Relaxed surfaces of Ba3WO6 (Fm-3m)

Miller indices refer to the conventional cell with roughly a = 9.1 Å. A slab's termination, or an adsorbate's site, needn't be the most stable one. Unless it was free, the lattice is the bulk crystal's, which may come from another functional.

A (210) slab (18 Ba, 36 O and 6 W atoms), relaxed in r2SCAN+rVV10 with the first 24 atoms held:
60
Lattice="8.8232 0 0 -4.4116 9.8646 0 0 0 27.6375" pbc="T T F"
O 4.412 1.715 11.717
Ba -2.206 6.905 11.846
Ba 2.206 6.905 11.846
O 0 2.231 11.975
O 0 9.007 12.575
W 0 3.946 12.832
O 1.918 3.946 12.832
Ba 4.412 3.946 12.832
O 6.906 3.946 12.832
O 4.412 8.749 13.09
O 0 5.661 13.69
Ba 2.206 0.986 13.819
Ba 6.617 0.986 13.819
O 4.412 6.177 13.948
O 0 3.088 14.547
O -2.494 7.892 14.805
Ba 0 7.892 14.805
O 2.494 7.892 14.805
W 4.412 7.892 14.805
O 4.412 2.83 15.063
O 4.412 9.607 15.663
Ba -2.206 4.932 15.792
Ba 2.206 4.932 15.792
O 4.412 0.258 15.921
O 5.01 5.948 7.765
Ba 1.838 9.516 8.057
O 2.408 4.657 8.477
O 7.889 1.188 8.723
Ba 0.226 5.907 8.765
W 3.842 5.724 9.043
O 2.518 7.145 9.017
O 4.36 0.882 9.219
O -0.252 8.062 10.035
Ba 2.314 2.603 10.108
O 4.412 4.271 10.063
Ba 6.578 2.634 10.264
O 4.489 6.773 10.537
Ba 4.415 9.537 10.515
O 1.845 9.722 10.89
W -0.099 9.779 10.855
O -0.026 4.874 11.032
O 2.42 0.078 11.126
O 6.403 1.894 16.512
O 4.437 6.964 16.605
O 2.566 2.115 16.748
W 4.511 2.059 16.783
Ba -0.004 2.301 17.123
O -0.078 5.064 17.101
Ba -2.166 9.203 17.373
Ba 2.097 9.235 17.529
O 4.664 3.776 17.603
O -0.001 7.567 17.574
O 4.463 1.091 18.418
O 1.894 4.693 18.62
W 0.569 6.113 18.595
O 0.934 0.785 18.915
Ba 4.186 5.93 18.873
O 2.004 7.18 19.16
Ba 2.573 2.322 19.58
O -0.598 5.889 19.872

A (111) slab (18 Ba, 36 O and 6 W atoms), relaxed in r2SCAN+rVV10 with the first 22 atoms held:
60
Lattice="6.2389 0 0 0 10.8061 0 0 0 31.0822" pbc="T T F"
Ba 0 3.602 12.994
Ba 3.119 9.005 12.994
Ba 3.119 1.801 14.268
Ba 0 7.204 14.268
O 0 1.566 14.434
O 1.764 4.62 14.434
O 4.475 4.62 14.434
O 3.119 6.969 14.434
O 1.356 10.023 14.434
O 4.883 10.023 14.434
W 0 0 15.541
W 3.119 5.403 15.541
O 1.356 0.783 16.648
O 4.883 0.783 16.648
O 3.119 3.837 16.648
O 1.764 6.186 16.648
O 4.475 6.186 16.648
O 0 9.24 16.648
Ba 0 3.602 16.815
Ba 3.119 9.005 16.815
Ba 3.119 1.801 18.088
Ba 0 7.204 18.088
Ba 0 0.058 8.185
O 3.119 2.5 8.665
O 0 8.543 8.971
Ba 0 4.03 9.358
Ba 3.119 8.828 9.514
O 1.394 6.219 9.661
O 4.845 6.219 9.661
O 1.726 0.443 9.781
O 4.513 0.443 9.781
W 3.119 1.784 10.329
W 0 7.251 10.403
O 1.766 2.988 11.028
O 4.472 2.988 11.028
O 1.333 8.341 11.351
O 4.906 8.341 11.351
Ba 3.119 5.372 11.634
O 0 6.007 11.937
Ba 0 10.719 11.894
O 3.119 0.769 12.046
O 3.119 10.037 19.036
O 0 4.8 19.146
Ba 0 0.087 19.188
Ba 3.119 5.435 19.448
O 1.333 2.465 19.731
O 4.906 2.465 19.731
O 1.766 7.818 20.054
O 4.472 7.818 20.054
W 0 3.555 20.679
W 3.119 9.022 20.753
O 1.726 10.363 21.301
O 4.513 10.363 21.301
O 1.394 4.587 21.421
O 4.845 4.587 21.421
Ba 3.119 1.979 21.568
Ba 0 6.777 21.724
O 0 2.263 22.112
O 3.119 8.306 22.417
Ba 0 10.748 22.897

A (100) slab (18 Ba, 36 O and 6 W atoms), relaxed in r2SCAN+rVV10 with the first 24 atoms held:
60
Lattice="8.8232 0 0 0 8.8232 0 0 0 29.0347" pbc="T T F"
Ba 2.206 2.206 12.312
Ba 6.617 2.206 12.312
Ba 2.206 6.617 12.312
Ba 6.617 6.617 12.312
O 0 0 12.6
O 4.412 4.412 12.6
W 0 0 14.517
O 1.918 0 14.517
Ba 4.412 0 14.517
O 6.906 0 14.517
O 0 1.918 14.517
O 4.412 2.494 14.517
Ba 0 4.412 14.517
O 2.494 4.412 14.517
W 4.412 4.412 14.517
O 6.329 4.412 14.517
O 4.412 6.329 14.517
O 0 6.906 14.517
O 0 0 16.435
O 4.412 4.412 16.435
Ba 2.206 2.206 16.723
Ba 6.617 2.206 16.723
Ba 2.206 6.617 16.723
Ba 6.617 6.617 16.723
O 4.621 0 8.385
O 8.614 4.412 8.385
Ba 6.617 2.206 8.563
Ba 6.617 6.617 8.563
O 6.67 0 9.882
O 6.565 4.412 9.882
Ba 0.337 0 10.082
Ba 4.075 4.412 10.082
W 4.57 0 10.223
W 8.665 4.412 10.223
O 4.671 1.941 10.278
O 8.564 2.471 10.278
O 8.564 6.353 10.278
O 4.671 6.882 10.278
O 2.768 0 10.777
O 1.643 4.412 10.777
O 5.155 0 12.035
O 8.079 4.412 12.035
O 5.155 0 17
O 8.079 4.412 17
O 2.768 0 18.258
O 1.643 4.412 18.258
W 4.57 0 18.812
O 4.671 1.941 18.756
O 8.564 2.471 18.756
W 8.665 4.412 18.812
O 8.564 6.353 18.756
O 4.671 6.882 18.756
Ba 0.337 0 18.953
Ba 4.075 4.412 18.953
O 6.67 0 19.153
O 6.565 4.412 19.153
Ba 6.617 2.206 20.471
Ba 6.617 6.617 20.471
O 4.621 0 20.65
O 8.614 4.412 20.65

A (311) slab (36 Ba, 72 O and 12 W atoms), relaxed in r2SCAN+rVV10 with the first 46 atoms held:
120
Lattice="10.8061 0 0 3.602 11.9466 0 0 0 31.7617" pbc="T T F"
O 6.186 4.651 12.816
O 7.987 10.625 12.816
Ba 1.801 2.715 13.221
Ba 3.602 8.688 13.221
O 8.222 0.779 13.625
O 10.023 6.752 13.625
Ba 9.005 3.801 13.886
Ba 10.806 9.774 13.886
O 2.819 0.566 13.973
O 3.837 3.943 13.973
O 4.62 6.54 13.973
O 5.638 9.916 13.973
W 5.403 4.887 14.551
W 7.204 10.861 14.551
O 6.186 3.235 15.129
O 6.969 5.831 15.129
O 7.987 9.208 15.129
O 8.77 11.805 15.129
Ba 0 0 15.216
Ba 1.801 5.973 15.216
O 11.589 3.022 15.476
O 13.39 8.995 15.476
Ba 7.204 1.086 15.881
Ba 9.005 7.059 15.881
O 4.62 5.123 16.285
O 6.421 11.097 16.285
Ba 3.602 2.172 16.546
Ba 5.403 8.145 16.546
O 9.24 2.314 16.633
O 10.023 4.91 16.633
O 11.041 8.287 16.633
O 11.824 10.884 16.633
W 10.806 3.258 17.211
W 12.607 9.231 17.211
O 0.783 1.606 17.789
O 1.566 4.202 17.789
O 2.584 7.579 17.789
O 3.367 10.176 17.789
Ba 7.204 4.344 17.876
Ba 9.005 10.318 17.876
O 6.186 1.393 18.137
O 7.987 7.366 18.137
Ba 3.602 5.43 18.541
Ba 5.403 11.404 18.541
O 10.023 3.494 18.945
O 11.824 9.468 18.945
Ba 4.315 11.343 8.153
O 4.442 1.11 8.479
O 6.253 9.708 8.564
Ba 9.58 7.09 8.735
O 10.231 9.382 8.688
O 8.477 3.579 8.753
Ba 7.193 1.541 8.992
O 4.928 6.701 9.375
O 1.856 1.063 9.452
O 3.882 9.26 9.455
O 2.555 3.566 9.738
W 5.571 8.376 9.66
W 3.536 2.004 9.759
O 7.352 7.725 9.918
O 9.614 0.354 10.048
Ba 10.539 3.191 10.102
Ba 8.574 10.459 10.102
O 11.701 6.596 10.22
Ba 12.17 9.394 10.178
O 5.115 2.952 10.284
Ba 6.96 4.892 10.258
Ba 3.303 5.509 11.206
O 9.242 5.767 11.173
O 10.802 11.829 11.214
O 3.601 1.124 11.35
O 5.553 8.814 11.422
O 8.287 2.363 11.509
O 10.149 8.354 11.622
Ba 5.238 11.459 11.709
W 8.888 0.569 11.844
W 10.804 6.545 11.904
O 11.334 4.718 12.357
O 13.054 10.747 12.405
O 10.608 1.271 12.471
Ba 5.661 1.808 12.75
O 12.5 7.097 12.71
Ba 7.53 7.745 12.752
Ba 8.679 0.401 19.009
Ba 10.548 6.337 19.012
O 3.709 1.048 19.052
O 5.601 6.874 19.291
O 4.875 3.427 19.404
O 6.757 9.345 19.356
W 5.405 1.601 19.857
W 7.322 7.576 19.917
Ba 3.768 8.633 20.053
O 9.663 11.738 20.14
O 7.922 5.782 20.252
O 3.452 11.278 20.34
O 12.608 7.021 20.412
O 9.009 8.263 20.548
O 6.968 2.379 20.589
Ba 2.1 2.637 20.556
O 4.508 1.549 21.542
Ba 9.249 3.254 21.504
O 11.095 5.193 21.477
Ba 7.641 10.698 21.583
Ba 5.67 4.955 21.66
O 6.595 7.792 21.714
Ba 11.237 9.633 21.66
O 8.857 0.421 21.843
O 2.848 4.58 22.023
W 1.867 6.141 22.003
W 14.241 11.716 22.101
O 3.547 7.082 22.31
O 5.123 10.832 22.306
O 0.475 1.444 22.387
Ba 9.016 6.605 22.77
Ba 6.63 1.056 23.027
O 7.732 4.567 23.009
O 9.58 10.71 23.074
O 13.559 10.384 23.197
O 11.767 7.036 23.283
Ba 4.69 8.749 23.609

A (210) slab (27 Ba, 54 O and 9 W atoms), relaxed in r2SCAN+rVV10 with the first 34 atoms held:
90
Lattice="8.8232 0 0 -4.4116 9.8646 0 0 0 33.5563" pbc="T T F"
O 0 5.661 13.69
Ba 2.206 0.986 13.819
Ba 6.617 0.986 13.819
O 4.412 6.177 13.948
O 0 3.088 14.547
O -2.494 7.892 14.805
Ba 0 7.892 14.805
O 2.494 7.892 14.805
W 4.412 7.892 14.805
O 4.412 2.83 15.063
O 4.412 9.607 15.663
Ba -2.206 4.932 15.792
Ba 2.206 4.932 15.792
O 4.412 0.258 15.921
O 4.412 7.034 16.52
Ba 0 1.973 16.778
O 2.494 1.973 16.778
W 4.412 1.973 16.778
O 6.329 1.973 16.778
O 0 6.776 17.036
O 4.412 3.688 17.636
Ba -2.206 8.878 17.765
Ba 2.206 8.878 17.765
O 0 4.204 17.893
O 4.412 1.115 18.493
O -1.918 5.919 18.751
W 0 5.919 18.751
O 1.918 5.919 18.751
Ba 4.412 5.919 18.751
O 0 0.858 19.009
O 0 7.634 19.609
Ba 2.206 2.959 19.738
Ba 6.617 2.959 19.738
O 4.412 8.149 19.866
O 4.97 5.976 8.007
Ba 1.741 9.441 8.233
O 2.263 4.717 8.593
O 7.918 1.073 8.874
Ba 0.128 5.995 8.906
W 3.773 5.658 9.24
O 2.553 7.171 9.254
O 4.43 1.063 9.518
O -0.218 8.298 9.777
Ba 2.137 2.518 9.967
O 4.284 4.029 10.021
Ba 6.597 2.581 10.299
Ba 4.43 9.293 10.559
O 4.416 6.46 10.841
W -0.119 9.761 11.016
O -0.361 4.794 11.053
O 1.831 9.672 11.143
O 2.408 0.169 11.208
O -0.154 2.169 12.013
Ba -2.158 6.748 12.217
Ba 2.106 7.041 12.162
O 4.468 1.388 12.293
O -0.189 8.448 12.398
O 1.814 3.977 12.577
Ba 4.341 3.977 12.676
W -0.069 3.893 12.816
O 6.832 3.989 13.019
O 4.366 8.772 13.098
O 0.046 5.038 20.459
O -2.42 9.822 20.537
W 0.069 0.053 20.74
Ba 0.07 9.833 20.88
O 2.598 9.834 20.979
O 4.601 5.362 21.158
O 4.355 2.558 21.263
Ba -2.254 7.062 21.339
Ba 2.305 6.769 21.394
O 0.154 1.777 21.543
O 6.415 3.776 22.348
O 2.58 4.138 22.413
W 4.531 4.05 22.54
O 4.772 9.017 22.503
O -0.005 7.35 22.716
Ba -0.019 4.518 22.998
Ba 2.227 1.365 23.258
O 0.128 9.782 23.536
Ba 6.686 1.428 23.589
O 4.63 5.513 23.779
O 4.393 2.883 24.038
O 1.859 6.639 24.302
W 0.639 8.152 24.316
O 0.905 2.873 24.682
Ba 4.284 7.815 24.65
O 2.148 9.094 24.964
Ba 2.671 4.37 25.323
O -0.559 7.834 25.549

A (210) slab (18 Ba, 36 O and 6 W atoms), relaxed in r2SCAN+rVV10 with the first 24 atoms held:
60
Lattice="8.8232 0 0 -4.4116 9.8646 0 0 0 28.2373" pbc="T T F"
O 4.412 0.858 11.846
O 4.412 7.634 12.446
Ba 2.206 2.959 12.575
Ba 6.617 2.959 12.575
O 0 8.149 12.703
O 4.412 5.061 13.303
Ba 0 0 13.561
O 2.494 0 13.561
W 4.412 0 13.561
O 6.329 0 13.561
O 0 4.803 13.819
O 4.412 1.715 14.419
Ba -2.206 6.905 14.547
Ba 2.206 6.905 14.547
O 0 2.231 14.676
O 0 9.007 15.276
W 0 3.946 15.534
O 1.918 3.946 15.534
Ba 4.412 3.946 15.534
O 6.906 3.946 15.534
O 4.412 8.749 15.792
O 0 5.661 16.391
Ba 2.206 0.986 16.52
Ba 6.617 0.986 16.52
O 0 3.051 8.182
O 0 0.195 8.905
Ba -1.898 4.733 9.009
Ba 1.898 4.733 9.009
O 0 6.234 9.066
Ba 4.412 1.835 9.567
W 0 1.88 9.609
O 1.934 1.951 9.859
O 6.889 1.951 9.859
O 4.412 6.903 9.967
O 4.412 4.132 10.54
Ba -2.584 8.937 10.731
Ba 2.584 8.937 10.731
O 0 3.506 10.841
O 0 0.864 11.344
W 4.412 5.862 11.527
O -2.513 5.687 11.557
O 2.513 5.687 11.557
Ba 0 6.002 11.592
O 4.412 6.207 16.399
O 0 3.141 17.309
O -2.468 7.796 17.31
O 2.468 7.796 17.31
W 4.412 7.948 17.515
Ba 0 8.076 17.645
O 4.412 0.741 17.915
Ba 2.337 5.174 18.051
Ba 6.486 5.174 18.051
O 4.412 9.683 18.253
O 4.412 3.957 18.509
O 2.509 2.297 18.811
O 6.314 2.297 18.811
O 4.412 6.829 18.966
W 4.412 2.196 19.111
Ba 0 1.898 19.499
O 4.412 1.869 20.816

A (110) slab (12 Ba, 24 O and 4 W atoms), relaxed in r2SCAN+rVV10 with the first 16 atoms held:
40
Lattice="6.2389 0 0 0 8.8232 0 0 0 27.8702" pbc="T T F"
Ba 0 0 12.375
Ba 3.119 2.206 12.375
O 0 2.494 12.375
W 0 4.412 12.375
O 0 6.329 12.375
Ba 3.119 6.617 12.375
O 1.356 4.412 13.731
O 4.883 4.412 13.731
O 1.764 0 14.139
O 4.475 0 14.139
W 3.119 0 15.495
O 3.119 1.918 15.495
Ba 0 2.206 15.495
Ba 3.119 4.412 15.495
Ba 0 6.617 15.495
O 3.119 6.906 15.495
O 1.613 0 8.193
O 4.626 0 8.193
W 3.119 0 9.234
Ba 3.119 4.412 9.189
Ba 0 1.803 9.545
O 3.119 1.928 9.515
O 3.119 6.895 9.515
Ba 0 7.021 9.545
O 1.787 0 10.777
O 4.452 0 10.777
O 1.367 4.412 10.941
O 4.872 4.412 10.941
O 1.753 0 16.929
O 4.486 0 16.929
O 1.332 4.412 17.093
O 4.907 4.412 17.093
Ba 3.119 2.609 18.325
Ba 3.119 6.214 18.325
O 0 2.483 18.355
O 0 6.34 18.355
W 0 4.412 18.636
Ba 0 0 18.681
O 1.507 4.412 19.677
O 4.732 4.412 19.677

A (100) slab (9 Ba, 18 O and 3 W atoms), relaxed in r2SCAN+rVV10 with the first 10 atoms held:
30
Lattice="6.2389 0 0 0 6.2389 0 0 0 27.1172" pbc="T T F"
O 3.119 3.119 12.312
Ba 3.119 0 12.6
Ba 0 3.119 12.6
O 0 0 12.888
W 0 0 14.806
O 1.356 1.356 14.806
O 4.883 1.356 14.806
Ba 3.119 3.119 14.806
O 1.356 4.883 14.806
O 4.883 4.883 14.806
O 0 0 7.916
Ba 3.119 0 8.49
Ba 0 3.119 8.49
O 3.119 3.119 8.462
Ba 0 0 10.33
O 1.764 1.764 10.401
O 4.475 1.764 10.401
W 3.119 3.119 10.367
O 1.764 4.475 10.401
O 4.475 4.475 10.401
O 0 0 16.803
Ba 3.119 0 17.094
Ba 0 3.119 17.094
O 3.119 3.119 17.149
W 3.119 3.119 18.921
O 1.795 1.795 19.116
O 4.444 1.795 19.116
O 1.795 4.444 19.116
O 4.444 4.444 19.116
Ba 0 0 19.591

A (210) slab (27 Ba, 54 O and 9 W atoms), relaxed in r2SCAN+rVV10 with the first 30 atoms held:
90
Lattice="8.8232 0 0 -4.4116 9.8646 0 0 0 34.156" pbc="T T F"
O 4.412 1.715 14.419
Ba -2.206 6.905 14.547
Ba 2.206 6.905 14.547
O 0 2.231 14.676
O 0 9.007 15.276
W 0 3.946 15.534
O 1.918 3.946 15.534
Ba 4.412 3.946 15.534
O 6.906 3.946 15.534
O 4.412 8.749 15.792
O 0 5.661 16.391
Ba 2.206 0.986 16.52
Ba 6.617 0.986 16.52
O 4.412 6.177 16.649
O 0 3.088 17.249
O -2.494 7.892 17.507
Ba 0 7.892 17.507
O 2.494 7.892 17.507
W 4.412 7.892 17.507
O 4.412 2.83 17.765
O 4.412 9.607 18.364
Ba -2.206 4.932 18.493
Ba 2.206 4.932 18.493
O 4.412 0.258 18.622
O 4.412 7.034 19.222
Ba 0 1.973 19.48
O 2.494 1.973 19.48
W 4.412 1.973 19.48
O 6.329 1.973 19.48
O 0 6.776 19.738
O 0 3.15 8.18
Ba -1.847 4.953 8.972
Ba 1.847 4.953 8.972
O 0 0.349 9.064
O 0 6.527 9.054
W 0 2.085 9.671
O 4.412 5.231 9.773
O 1.935 2.112 9.904
O 6.888 2.112 9.904
Ba 4.412 2.555 10.047
Ba -2.392 9.349 10.624
Ba 2.392 9.349 10.624
O 0 3.744 10.772
O 4.412 7.715 11.27
O 0 1.193 11.54
O 4.412 0.538 11.625
O -2.5 5.728 11.635
O 2.5 5.728 11.635
W 4.412 5.812 11.633
Ba 0 6.184 11.577
O 4.412 3.926 12.17
Ba 1.892 2.969 12.72
Ba 6.932 2.969 12.72
O 0 8.058 13.038
O 2.482 0.109 13.436
O 6.341 0.109 13.436
W 4.412 0.024 13.542
O 4.412 6.287 13.529
Ba 4.412 9.519 13.478
O 0 4.784 13.805
O 4.412 3.79 20.154
Ba -2.274 8.862 20.454
Ba 2.274 8.862 20.454
O 0 4.28 21.024
O 4.412 1.227 21.229
O 0 0.504 21.382
W 0 6.144 21.541
O -1.928 6.172 21.485
O 1.928 6.172 21.485
Ba 4.412 5.764 21.556
O 0 8.008 22.139
Ba 2.128 2.793 22.184
Ba 6.695 2.793 22.184
O 4.412 8.06 22.52
O 1.934 0.041 23.124
O 6.889 0.041 23.124
W 0 0.07 23.301
O 4.412 2.9 23.447
O 0 5.774 23.461
Ba 4.412 0.307 23.599
O 0 1.952 23.696
Ba -2.365 7.187 24.031
Ba 2.365 7.187 24.031
O 2.531 4.331 24.441
O 6.292 4.331 24.441
W 4.412 4.159 24.859
O 4.412 6.019 24.933
O 4.412 9.103 24.901
Ba 0 3.94 25.148
O 4.412 3.36 26.403

A (110) slab (18 Ba, 36 O and 6 W atoms), relaxed in r2SCAN+rVV10 with the first 20 atoms held:
60
Lattice="6.2389 0 0 0 8.8232 0 0 0 34.1091" pbc="T T F"
O 1.764 0 14.139
O 4.475 0 14.139
W 3.119 0 15.495
O 3.119 1.918 15.495
Ba 0 2.206 15.495
Ba 3.119 4.412 15.495
Ba 0 6.617 15.495
O 3.119 6.906 15.495
O 1.764 0 16.851
O 4.475 0 16.851
O 1.356 4.412 17.258
O 4.883 4.412 17.258
Ba 0 0 18.614
Ba 3.119 2.206 18.614
O 0 2.494 18.614
W 0 4.412 18.614
O 0 6.329 18.614
Ba 3.119 6.617 18.614
O 1.356 4.412 19.97
O 4.883 4.412 19.97
O 1.625 0 8.155
O 4.613 0 8.155
Ba 3.119 4.412 9.028
W 3.119 0 9.198
Ba 0 1.811 9.505
O 3.119 1.928 9.466
O 3.119 6.895 9.466
Ba 0 7.012 9.505
O 1.781 0 10.769
O 4.458 0 10.769
O 1.368 4.412 10.755
O 4.871 4.412 10.755
Ba 3.119 2.131 12.145
O 0 2.5 12.109
O 0 6.323 12.109
Ba 3.119 6.692 12.145
W 0 4.412 12.199
Ba 0 0 12.488
O 1.349 4.412 13.541
O 4.89 4.412 13.541
O 1.771 0 20.568
O 4.468 0 20.568
Ba 3.119 4.412 21.622
W 3.119 0 21.91
O 3.119 1.911 22.001
Ba 0 2.28 21.965
Ba 0 6.543 21.965
O 3.119 6.912 22.001
O 1.339 4.412 23.34
O 4.9 4.412 23.34
O 1.751 0 23.354
O 4.488 0 23.354
O 0 2.484 24.643
Ba 3.119 2.6 24.604
Ba 3.119 6.223 24.604
O 0 6.34 24.643
W 0 4.412 24.911
Ba 0 0 25.081
O 1.494 4.412 25.954
O 4.745 4.412 25.954
